Relaxed surfaces of Ce3Al2Be3O12 (Ia-3d)

Miller indices refer to the conventional cell with roughly a = 11.7 Å. A slab's termination, or an adsorbate's site, needn't be the most stable one. Unless it was free, the lattice is the bulk crystal's, which may come from another functional.

A (110) slab (16 Al, 24 Be, 24 Ce and 96 O atoms), relaxed in r2SCAN with the first 86 atoms held:
160
Lattice="10.2148 0 0 -3.4049 9.6306 0 0 0 32.951" pbc="T T F"
Be 4.256 0.602 12.464
O 3.298 1.987 12.523
Ce 4.256 4.213 12.464
Ce 7.661 5.417 12.464
O -1.596 7.644 12.523
Be -2.554 9.029 12.464
O 8.406 1.767 12.65
O 3.511 7.864 12.65
O 5.881 0.874 12.816
O 6.036 8.756 12.816
O 2.171 4.266 13.379
O -0.469 5.365 13.379
Al 1.702 2.408 13.506
Al 6.81 2.408 13.506
Al 0 7.223 13.506
Al 5.107 7.223 13.506
O 1.234 0.549 13.633
O 0.469 9.081 13.633
O 7.738 3.941 14.196
O 4.179 5.69 14.196
O 5.214 3.049 14.362
O 6.703 6.582 14.362
Ce 9.364 0.602 14.549
O 0.107 2.828 14.489
Be -0.851 4.213 14.549
Be 2.554 5.417 14.549
O 1.596 6.802 14.489
Ce 2.554 9.029 14.549
O 7.279 1.368 15.052
O 4.639 8.262 15.052
O 2.631 2.239 15.179
O -0.928 7.392 15.179
Ce 2.554 0 15.591
Be 4.256 2.408 15.591
Ce 5.959 4.815 15.591
Be -2.554 7.223 15.591
O 4.639 0.819 16.003
O -2.936 8.812 16.003
O -0.566 4.72 16.13
O 2.269 4.911 16.13
Be 7.661 1.806 16.634
Ce 0.851 3.01 16.634
Ce 0.851 6.621 16.634
Be 4.256 7.825 16.634
O 9.286 1.364 16.693
O 2.631 8.266 16.693
O 4.541 3.524 16.821
O 7.376 6.106 16.821
O 7.376 3.429 16.986
O 4.541 6.202 16.986
O 1.596 1.061 17.549
O 0.107 8.569 17.549
Al 0 0 17.676
Al 5.107 0 17.676
Al -1.702 4.815 17.676
Al 3.405 4.815 17.676
O 6.703 1.061 17.803
O 5.214 8.569 17.803
O 2.269 3.429 18.367
O -0.566 6.202 18.367
O -0.566 3.524 18.532
O 2.269 6.106 18.532
O 4.179 1.364 18.659
Be 2.554 1.806 18.719
Ce 5.959 3.01 18.719
Ce 5.959 6.621 18.719
Be -0.851 7.825 18.719
O -2.476 8.266 18.659
O 4.541 4.72 19.222
O 7.376 4.911 19.222
O 9.746 0.819 19.349
O 2.171 8.812 19.349
Ce 7.661 0 19.761
Be -0.851 2.408 19.761
Ce 0.851 4.815 19.761
Be 2.554 7.223 19.761
O 7.738 2.239 20.173
O 4.179 7.392 20.173
O 2.171 1.368 20.301
O -0.469 8.262 20.301
Ce 4.256 0.602 20.804
Be 4.256 4.213 20.804
Be 7.661 5.417 20.804
Ce -2.554 9.029 20.804
O 5.214 2.828 20.864
O 6.703 6.802 20.864
O 9.006 0.103 7.914
O 2.911 9.528 7.914
Ce 7.707 1.833 8.262
O -0.803 3.486 8.304
O 2.506 6.145 8.304
Ce 4.21 7.798 8.262
Be 0.628 3.001 8.646
Be 1.075 6.629 8.646
O 1.016 1.466 8.739
O 0.686 8.165 8.739
O 6.998 3.657 9.205
O 4.919 5.973 9.205
Al 10.069 0.205 9.435
O 1.804 3.792 9.412
Al 8.551 4.656 9.446
Al 3.366 4.974 9.446
O -0.102 5.839 9.412
Al 1.848 9.425 9.435
O 6.155 1.371 9.943
O 5.762 8.26 9.943
O 4.293 3.47 10.124
O 7.624 6.161 10.124
O 8.984 1.407 10.227
O 2.933 8.224 10.227
Be 5.931 3.01 10.294
Be 5.986 6.621 10.294
Ce 2.511 1.815 10.388
Ce -0.808 7.815 10.388
O 3.992 0.127 10.79
O -2.29 9.504 10.79
O -1.221 3.987 11.078
O 2.923 5.644 11.078
Ce 7.661 0 11.462
Be 9.334 2.426 11.486
Ce 0.851 4.815 11.534
Be 2.583 7.205 11.486
O 0.781 2.548 11.811
O 0.922 7.083 11.811
O 6.3 3.432 11.914
O 5.617 6.199 11.914
O 0.107 3.025 20.931
O 1.595 6.606 20.931
O 2.64 3.976 21.13
O -0.937 5.654 21.13
O 6.357 0.489 21.711
O 5.56 9.142 21.711
Al 1.696 2.442 21.821
Al 0.007 7.189 21.821
Al 6.852 2.378 21.941
O 7.277 4.245 21.93
O 4.641 5.385 21.93
Al 5.065 7.253 21.941
Be 9.363 0.843 22.562
O 0.737 0.911 22.569
O 3.243 1.743 22.622
O -1.541 7.888 22.622
O 0.966 8.72 22.569
Be 2.555 8.787 22.562
O 8.448 2.029 22.843
O 3.47 7.601 22.843
Ce -0.835 4.196 22.979
Ce 2.537 5.435 22.979
O 1.198 3.549 23.249
O 0.505 6.081 23.249
O 5.791 2.639 23.443
O 6.126 6.992 23.443
Be 4.209 2.457 23.828
Ce 5.959 4.815 23.758
Be -2.507 7.174 23.828
Ce 2.554 0 24.115
O 3.892 4.1 24.218
O 8.025 5.531 24.218
O 3.817 1.276 24.962
O -2.114 8.355 24.962

A (110) slab (16 Al, 24 Be, 24 Ce and 96 O atoms), relaxed in r2SCAN:
160
Lattice="10.2148 0 0 -3.4049 9.6306 0 0 0 32.2608" pbc="T T F"
O 5.421 8.281 8.051
Al 6.756 9.325 8.155
O 4.86 4.27 8.276
O -0.229 6.584 8.328
O 6.707 1.144 8.368
O -1.902 8.771 8.362
O 1.701 3.223 8.561
O -1.118 3.414 8.732
Ce 6.848 3.14 8.789
Be -0.776 7.865 8.91
O 3.765 1.966 8.971
O 2.892 5.72 9.033
Ce 5.212 6.261 8.954
Be 2.229 1.89 9.139
Al 3.276 3.882 9.058
Ce 0.34 4.938 9.339
O 9.777 0.842 9.36
O 7.066 5.181 9.451
O 2.126 8.61 9.715
Ce 4.106 9.564 9.924
Be -0.809 2.372 9.951
Be 2.524 7.028 10.06
O -0.509 8.281 10.427
O 2.004 1.227 10.526
O 7.905 2.125 10.527
O 4.116 7.334 10.515
Ce 4.307 0.656 10.655
O 5.458 2.889 10.89
O 2.957 3.788 11
Be 7.544 5.578 10.979
O 6.607 6.942 11.007
O 0.181 3.135 11.051
O 1.48 6.401 11.117
Ce -2.593 8.974 11.053
O -1.057 5.775 11.198
Be 4.457 3.913 11.428
O 6.297 0.581 11.862
Al 1.702 2.415 11.927
Al 0.002 7.229 11.924
O 5.543 9.15 11.907
Al 6.843 2.392 12.028
O 7.286 4.334 12.146
Al 5.123 7.294 12.083
O 4.701 5.305 12.158
O 0.909 8.775 12.584
O 0.764 0.888 12.702
O 3.351 1.827 12.772
O -1.602 7.881 12.824
Ce -0.836 4.253 12.901
Ce 2.519 5.456 12.925
O 8.43 2.036 13.023
O 3.486 7.639 12.981
Be 2.496 9.072 12.99
Be 9.363 0.647 13.065
O 1.298 3.504 13.421
O 0.452 6.207 13.494
O 5.893 2.623 13.652
O 6.042 7.107 13.688
Ce 2.646 0.043 13.993
Be 4.282 2.452 14.046
Ce 5.996 4.858 14.14
Be -2.54 7.266 14.086
O 3.893 4.03 14.461
O 8.057 5.69 14.486
O 9.075 0.125 14.627
O 2.833 9.576 14.582
Be 0.871 3.053 15.048
Ce 7.689 1.854 15.13
O -0.734 3.514 15.107
O 2.478 6.195 15.103
Be 0.858 6.654 15.063
Ce 4.223 7.865 15.126
O 3.998 1.338 15.263
O -2.24 8.398 15.271
O 1.16 1.437 15.416
O 0.586 8.279 15.417
O 6.943 3.797 16.045
O 5.009 5.922 16.021
Al 0.024 0.042 16.121
Al 5.131 0.042 16.139
Al -1.674 4.85 16.136
Al 3.433 4.85 16.125
O 1.836 3.797 16.216
O -0.099 5.922 16.24
O 6.267 1.437 16.845
O 5.694 8.279 16.844
O 9.106 1.338 16.998
O 2.868 8.398 16.99
Ce 2.581 1.854 17.13
Ce -0.884 7.865 17.134
Be 5.978 3.053 17.213
O 4.373 3.514 17.154
O 7.586 6.195 17.157
Be 5.966 6.654 17.198
O 3.968 0.125 17.634
O -2.274 9.576 17.679
O -1.215 4.03 17.8
O 2.949 5.69 17.775
Ce 0.888 4.858 18.121
Be -0.826 2.452 18.215
Be 2.568 7.266 18.175
Ce 7.753 0.043 18.268
O 0.786 2.623 18.609
O 0.935 7.107 18.573
O 6.406 3.504 18.84
O 5.559 6.207 18.767
Be 4.255 0.647 19.196
O 3.322 2.036 19.237
Ce 7.626 5.456 19.336
O -1.622 7.639 19.28
Be -2.611 9.072 19.271
Ce 4.271 4.253 19.359
O 3.506 7.881 19.437
O 8.458 1.827 19.489
O 5.871 0.888 19.558
O 6.016 8.775 19.677
O 2.178 4.334 20.114
O -0.407 5.305 20.103
Al 1.736 2.392 20.233
Al 0.016 7.294 20.178
Al 6.809 2.415 20.334
Al 5.11 7.229 20.336
O 1.19 0.581 20.399
O 0.435 9.15 20.354
Be -0.65 3.913 20.833
O 4.051 5.775 21.063
O 6.588 6.401 21.144
O 5.288 3.135 21.21
Ce 2.515 8.974 21.208
O 8.064 3.788 21.261
Be 2.436 5.578 21.281
O 1.5 6.942 21.253
O 0.351 2.889 21.371
Ce 9.415 0.656 21.606
O 7.111 1.227 21.735
O 2.797 2.125 21.733
O -0.991 7.334 21.746
O 4.598 8.281 21.834
Be 7.631 7.028 22.201
Be 4.299 2.372 22.309
Ce -1.002 9.564 22.336
O -2.981 8.61 22.546
O 1.958 5.181 22.81
O 4.669 0.842 22.901
Ce 5.448 4.938 22.922
Be 7.336 1.89 23.122
Al 8.384 3.882 23.203
O 8 5.72 23.227
O 8.873 1.966 23.29
Ce 0.104 6.261 23.307
Be 4.332 7.865 23.351
Ce 1.74 3.14 23.472
O 3.989 3.414 23.528
O 6.808 3.223 23.7
O 1.599 1.144 23.893
O 4.879 6.584 23.933
O 3.205 8.771 23.899
O -0.247 4.27 23.985
Al 1.649 9.325 24.106
O 0.313 8.281 24.21

A (100) slab (16 Al, 24 Be, 24 Ce and 96 O atoms), relaxed in r2SCAN with the first 60 atoms held:
160
Lattice="11.7951 0 0 0 11.7951 0 0 0 27.3751" pbc="T T F"
O 3.347 1.161 11.949
O 8.448 4.737 11.949
O 2.551 7.058 11.949
O 9.244 10.634 11.949
O 7.058 2.371 12.129
O 4.737 3.527 12.129
O 10.634 8.268 12.129
O 1.161 9.424 12.129
Ce 1.474 0 12.527
Be 4.423 0 12.527
Ce 7.372 0 12.527
Be 10.321 0 12.527
Al 2.949 2.949 12.527
Al 8.846 2.949 12.527
Be 1.474 5.898 12.527
Ce 4.423 5.898 12.527
Be 7.372 5.898 12.527
Ce 10.321 5.898 12.527
Al 2.949 8.846 12.527
Al 8.846 8.846 12.527
O 1.161 2.371 12.925
O 10.634 3.527 12.925
O 4.737 8.268 12.925
O 7.058 9.424 12.925
O 9.244 1.161 13.105
O 2.551 4.737 13.105
O 8.448 7.058 13.105
O 3.347 10.634 13.105
O 5.499 0.578 13.688
O 6.296 5.32 13.688
O 0.398 6.476 13.688
O 11.397 11.217 13.688
Be 0 2.949 14.001
Ce 5.898 2.949 14.001
Ce 0 8.846 14.001
Be 5.898 8.846 14.001
O 3.527 2.551 14.315
O 8.268 3.347 14.315
O 2.371 8.448 14.315
O 9.424 9.244 14.315
O 1.788 0.398 14.898
O 10.007 5.499 14.898
O 4.109 6.296 14.898
O 7.686 11.397 14.898
O 11.217 1.788 15.077
O 0.578 4.109 15.077
O 6.476 7.686 15.077
O 5.32 10.007 15.077
Al 0 0 15.476
Al 5.898 0 15.476
Be 2.949 1.474 15.476
Ce 8.846 1.474 15.476
Ce 2.949 4.423 15.476
Be 8.846 4.423 15.476
Al 0 5.898 15.476
Al 5.898 5.898 15.476
Be 2.949 7.372 15.476
Ce 8.846 7.372 15.476
Ce 2.949 10.321 15.476
Be 8.846 10.321 15.476
O 5.953 0.78 7.793
O 11.74 6.678 7.793
Ce 5.985 2.706 8.117
Ce 11.708 8.604 8.117
O 8.217 2.588 8.446
Be 11.761 2.885 8.435
O 9.476 8.486 8.446
Be 5.932 8.782 8.435
O 3.769 3.29 8.475
O 2.129 9.188 8.475
O 0.587 1.67 8.932
O 5.31 7.568 8.932
O 10.036 0.39 9.005
O 11.212 4.115 8.968
O 7.657 6.288 9.005
O 6.48 10.012 8.968
O 1.875 5.44 9.125
O 4.022 11.338 9.125
Be 8.848 1.454 9.525
Al 0.061 5.852 9.494
Be 8.845 7.351 9.525
Al 5.837 11.75 9.494
Ce 3.097 1.449 9.586
Be 3.065 4.404 9.567
Ce 8.745 4.417 9.597
Ce 2.801 7.347 9.586
Be 2.833 10.301 9.567
Ce 8.948 10.314 9.597
Al 11.7 0.063 9.728
Al 5.992 5.961 9.728
O 6.411 4.14 9.857
O 11.281 10.038 9.857
O 7.674 0.337 10.036
O 10.019 6.234 10.036
O 5.378 1.748 10.059
O 4.21 5.546 10.083
O 0.52 7.646 10.059
O 1.687 11.443 10.083
O 9.451 2.577 10.709
O 2.382 3.288 10.707
O 8.241 8.475 10.709
O 3.515 9.186 10.707
Be 5.875 2.922 11.102
Be 0.023 8.819 11.102
Ce 0.025 2.993 11.173
Ce 5.872 8.891 11.173
O 0.378 5.25 11.324
O 5.52 11.148 11.324
O 11.365 0.654 11.389
O 6.327 6.551 11.389
O 6.462 1.779 15.825
O 5.308 4.102 15.818
O 11.23 7.676 15.825
O 0.59 10 15.818
O 7.696 5.485 16.013
O 9.997 11.382 16.013
O 4.103 0.406 16.052
O 1.795 6.304 16.052
O 2.378 2.539 16.549
O 9.478 3.379 16.526
O 3.519 8.437 16.549
O 8.215 9.276 16.526
Be 5.925 2.901 17.107
Be 11.767 8.798 17.107
O 0.396 0.595 17.206
Ce 0.007 2.9 17.165
O 5.502 6.493 17.206
Ce 5.891 8.797 17.165
O 11.425 5.397 17.312
O 6.268 11.295 17.312
O 8.394 1.132 17.784
O 3.437 4.779 17.796
O 9.299 7.03 17.784
O 2.461 10.677 17.796
O 4.718 2.329 18.036
O 7.109 3.467 17.994
Be 10.049 5.688 18.017
O 1.18 8.227 18.036
O 10.584 9.364 17.994
Be 7.644 11.586 18.017
Al 3.005 2.949 18.214
Al 8.829 2.971 18.184
Al 2.892 8.847 18.214
Al 8.864 8.869 18.184
Be 1.446 0.081 18.389
Ce 4.325 0.149 18.405
Ce 1.572 6.047 18.405
Be 4.451 5.979 18.389
Ce 7.212 5.681 18.589
Ce 10.481 11.579 18.589
O 10.448 2.207 18.674
O 1.404 3.772 18.697
O 7.244 8.104 18.674
O 4.493 9.67 18.697
O 2.554 1.244 18.872
O 9.252 4.658 18.851
O 3.344 7.142 18.872
O 8.441 10.555 18.851
O 5.472 5.501 19.524
O 0.425 11.398 19.524
